Relaxed surfaces of YNb4S8 (P63/mmc)

Miller indices refer to the conventional cell with roughly a = 6.7 Å, c = 13.6 Å. A slab's termination, or an adsorbate's site, needn't be the most stable one. Unless it was free, the lattice is the bulk crystal's, which may come from another functional.

A (0001) slab (16 Nb, 32 S and 4 Y atoms), relaxed in RPBE:
52
Lattice="6.7808 0 0 0 11.7446 0 0 0 29.2384" pbc="T T F"
Y 0 0.024 8.023
S 3.39 1.966 9.512
S 0 7.817 9.549
S 0 2.034 9.552
S 1.698 4.894 9.582
S 5.083 4.894 9.582
S 3.39 7.807 9.584
S 1.737 10.736 9.554
S 5.043 10.736 9.554
Nb 0 0.011 11.134
Nb 3.39 0.077 11.131
Nb 1.762 2.932 11.125
Nb 5.018 2.932 11.125
Nb 0 5.888 11.125
Nb 3.39 5.857 11.119
Nb 1.669 8.761 11.136
Nb 5.112 8.761 11.136
S 0 1.99 12.683
S 3.39 1.958 12.722
S 1.688 4.88 12.707
S 5.093 4.88 12.707
S 0 7.821 12.703
S 3.39 7.825 12.713
S 1.713 10.761 12.688
S 5.068 10.761 12.688
Y 0 0.019 14.597
Y 3.39 5.853 14.641
S 1.703 0.992 16.531
S 5.078 0.992 16.531
S 0 3.914 16.516
S 0 9.792 16.525
S 3.39 9.796 16.535
S 3.39 3.882 16.556
S 1.677 6.856 16.551
S 5.103 6.856 16.551
Nb 0 0.015 18.119
Nb 1.628 2.94 18.113
Nb 5.153 2.94 18.113
Nb 0 5.796 18.107
Nb 3.39 5.861 18.105
Nb 1.721 8.856 18.103
Nb 5.06 8.856 18.103
Nb 3.39 11.729 18.114
S 1.692 0.979 19.656
S 5.088 0.979 19.656
S 3.39 3.839 19.687
S 0 3.907 19.727
S 1.653 6.881 19.684
S 5.128 6.881 19.684
S 0 9.81 19.654
S 3.39 9.8 19.689
Y 3.39 5.848 21.216

A (0001) slab with O added as an adsorbate (16 Nb, 1 O, 32 S and 4 Y atoms), relaxed in RPBE with the first 43 atoms held:
53
Lattice="6.7808 0 0 0 11.7446 0 0 0 29.2384" pbc="T T F"
Y 0 0.024 6.773
S 0 2.034 8.302
S 3.39 1.966 8.262
S 1.698 4.894 8.332
S 5.083 4.894 8.332
S 0 7.817 8.299
S 3.39 7.807 8.334
S 1.737 10.736 8.304
S 5.043 10.736 8.304
Nb 0 0.011 9.884
Nb 3.39 0.077 9.881
Nb 1.762 2.932 9.875
Nb 5.018 2.932 9.875
Nb 0 5.888 9.875
Nb 3.39 5.857 9.869
Nb 1.669 8.761 9.886
Nb 5.112 8.761 9.886
S 0 1.99 11.433
S 1.713 10.761 11.438
S 5.068 10.761 11.438
S 3.39 1.958 11.472
S 1.688 4.88 11.457
S 5.093 4.88 11.457
S 0 7.821 11.453
S 3.39 7.825 11.463
Y 0 0.019 13.347
Y 3.39 5.853 13.391
S 1.703 0.992 15.281
S 5.078 0.992 15.281
S 0 3.914 15.266
S 3.39 3.882 15.306
S 1.677 6.856 15.301
S 5.103 6.856 15.301
S 0 9.792 15.275
S 3.39 9.796 15.285
Nb 0 0.015 16.869
Nb 1.628 2.94 16.863
Nb 5.153 2.94 16.863
Nb 0 5.796 16.857
Nb 3.39 5.861 16.855
Nb 1.721 8.856 16.853
Nb 5.06 8.856 16.853
Nb 3.39 11.729 16.864
S 1.699 0.982 18.4
S 5.082 0.982 18.4
S 0 3.9 18.446
S 3.39 3.893 18.379
S 1.674 6.843 18.401
S 5.107 6.843 18.402
S 0 9.798 18.396
S 3.39 9.818 18.449
Y 3.388 7.766 20.476
O 3.375 7.655 22.289

A (0001) slab (16 Nb, 32 S and 4 Y atoms), relaxed in RPBE with the first 43 atoms held:
52
Lattice="6.7808 0 0 0 11.7446 0 0 0 29.2384" pbc="T T F"
Y 0 0.024 6.773
S 0 2.034 8.302
S 3.39 1.966 8.262
S 1.698 4.894 8.332
S 5.083 4.894 8.332
S 0 7.817 8.299
S 3.39 7.807 8.334
S 1.737 10.736 8.304
S 5.043 10.736 8.304
Nb 0 0.011 9.884
Nb 3.39 0.077 9.881
Nb 1.762 2.932 9.875
Nb 5.018 2.932 9.875
Nb 0 5.888 9.875
Nb 3.39 5.857 9.869
Nb 1.669 8.761 9.886
Nb 5.112 8.761 9.886
S 0 1.99 11.433
S 1.713 10.761 11.438
S 5.068 10.761 11.438
S 3.39 1.958 11.472
S 1.688 4.88 11.457
S 5.093 4.88 11.457
S 0 7.821 11.453
S 3.39 7.825 11.463
Y 0 0.019 13.347
Y 3.39 5.853 13.391
S 1.703 0.992 15.281
S 5.078 0.992 15.281
S 0 3.914 15.266
S 3.39 3.882 15.306
S 1.677 6.856 15.301
S 5.103 6.856 15.301
S 0 9.792 15.275
S 3.39 9.796 15.285
Nb 0 0.015 16.869
Nb 1.628 2.94 16.863
Nb 5.153 2.94 16.863
Nb 0 5.796 16.857
Nb 3.39 5.861 16.855
Nb 1.721 8.856 16.853
Nb 5.06 8.856 16.853
Nb 3.39 11.729 16.864
S 1.691 0.991 18.409
S 5.089 0.991 18.409
S 3.39 3.896 18.396
S 1.601 6.799 18.415
S 5.18 6.799 18.415
S 0 9.801 18.421
S 0 3.886 18.455
S 3.39 9.922 18.471
Y 3.39 7.819 19.761

A (0001) slab with CO added as an adsorbate (1 C, 16 Nb, 1 O, 32 S and 4 Y atoms), relaxed in RPBE with the first 43 atoms held:
54
Lattice="6.7808 0 0 0 11.7446 0 0 0 29.2384" pbc="T T F"
Y 0 0.024 6.773
S 0 2.034 8.302
S 3.39 1.966 8.262
S 1.698 4.894 8.332
S 5.083 4.894 8.332
S 0 7.817 8.299
S 3.39 7.807 8.334
S 1.737 10.736 8.304
S 5.043 10.736 8.304
Nb 0 0.011 9.884
Nb 3.39 0.077 9.881
Nb 1.762 2.932 9.875
Nb 5.018 2.932 9.875
Nb 0 5.888 9.875
Nb 3.39 5.857 9.869
Nb 1.669 8.761 9.886
Nb 5.112 8.761 9.886
S 0 1.99 11.433
S 1.713 10.761 11.438
S 5.068 10.761 11.438
S 3.39 1.958 11.472
S 1.688 4.88 11.457
S 5.093 4.88 11.457
S 0 7.821 11.453
S 3.39 7.825 11.463
Y 0 0.019 13.347
Y 3.39 5.853 13.391
S 1.703 0.992 15.281
S 5.078 0.992 15.281
S 0 3.914 15.266
S 3.39 3.882 15.306
S 1.677 6.856 15.301
S 5.103 6.856 15.301
S 0 9.792 15.275
S 3.39 9.796 15.285
Nb 0 0.015 16.869
Nb 1.628 2.94 16.863
Nb 5.153 2.94 16.863
Nb 0 5.796 16.857
Nb 3.39 5.861 16.855
Nb 1.721 8.856 16.853
Nb 5.06 8.856 16.853
Nb 3.39 11.729 16.864
S 1.694 0.98 18.403
S 5.087 0.98 18.403
S 3.39 3.862 18.437
S 1.668 6.867 18.435
S 5.113 6.867 18.435
S 0 9.807 18.4
S 3.39 9.801 18.434
S 0 3.903 18.469
Y 3.39 5.852 20.075
C 3.39 5.981 22.622
O 3.39 6.041 23.776

A (0001) slab with CO added as an adsorbate (1 C, 16 Nb, 1 O, 32 S and 4 Y atoms), relaxed in RPBE with the first 43 atoms held:
54
Lattice="6.7808 0 0 0 11.7446 0 0 0 29.2384" pbc="T T F"
Y 0 0.024 6.773
S 0 2.034 8.302
S 3.39 1.966 8.262
S 1.698 4.894 8.332
S 5.083 4.894 8.332
S 0 7.817 8.299
S 3.39 7.807 8.334
S 1.737 10.736 8.304
S 5.043 10.736 8.304
Nb 0 0.011 9.884
Nb 3.39 0.077 9.881
Nb 1.762 2.932 9.875
Nb 5.018 2.932 9.875
Nb 0 5.888 9.875
Nb 3.39 5.857 9.869
Nb 1.669 8.761 9.886
Nb 5.112 8.761 9.886
S 0 1.99 11.433
S 1.713 10.761 11.438
S 5.068 10.761 11.438
S 3.39 1.958 11.472
S 1.688 4.88 11.457
S 5.093 4.88 11.457
S 0 7.821 11.453
S 3.39 7.825 11.463
Y 0 0.019 13.347
Y 3.39 5.853 13.391
S 1.703 0.992 15.281
S 5.078 0.992 15.281
S 0 3.914 15.266
S 3.39 3.882 15.306
S 1.677 6.856 15.301
S 5.103 6.856 15.301
S 0 9.792 15.275
S 3.39 9.796 15.285
Nb 0 0.015 16.869
Nb 1.628 2.94 16.863
Nb 5.153 2.94 16.863
Nb 0 5.796 16.857
Nb 3.39 5.861 16.855
Nb 1.721 8.856 16.853
Nb 5.06 8.856 16.853
Nb 3.39 11.729 16.864
S 1.693 0.99 18.406
S 5.088 0.99 18.406
S 3.39 3.894 18.39
S 1.614 6.807 18.414
S 5.167 6.808 18.414
S 0 9.801 18.413
S 0 3.889 18.453
S 3.39 9.902 18.469
Y 3.39 7.812 19.862
C 3.374 7.744 22.459
O 3.366 7.715 23.61
